Relaxed structures from a DFT study of the gas-phase addition MoO2Br2 + BH3 → MoH(O)(BH2O)Br2

They can include metastable forms and fragments. Learned potentials proposed many of the starting structures.

A free molecule (1 B, 2 Br, 3 H, 1 Mo and 2 O atoms, singlet), relaxed in ωB97X-D3(BJ):
9
pbc="F F F"
Mo -0.261 -0.96 -0.569
B 0.424 1.899 0.549
H -0.264 2.876 0.647
H 1.528 1.806 1.009
O -0.07 0.838 -0.132
Br 1.717 -1.514 0.741
Br -2.661 -1.159 -0.493
H -0.579 -2.326 0.319
O 0.164 -1.46 -2.071

An intermediate (1 B, 2 Br, 3 H, 1 Mo and 2 O atoms, singlet), relaxed in ωB97X-D3(BJ):
9
pbc="F F F"
Mo -0.896 0.086 0.362
Br -2.422 1.838 -0.184
Br -1.773 -1.494 -1.265
O 0.628 0.996 0.672
O -1.3 -0.593 1.798
B 1.436 0.106 -0.168
H 1.61 0.472 -1.302
H 0.46 -0.877 -0.339
H 2.258 -0.535 0.426

An intermediate (1 B, 2 Br, 3 H, 1 Mo and 2 O atoms, singlet), relaxed in ωB97X-D3(BJ):
9
pbc="F F F"
Mo -0.154 -0.71 0.868
Br -2.056 0.464 1.661
Br -0.62 -2.551 -0.551
O 1.156 0.296 0.344
O 0.45 -1.419 2.229
B 0.465 0.922 -0.957
H 1.081 0.535 -1.912
H -0.662 0.36 -0.917
H 0.34 2.102 -0.765
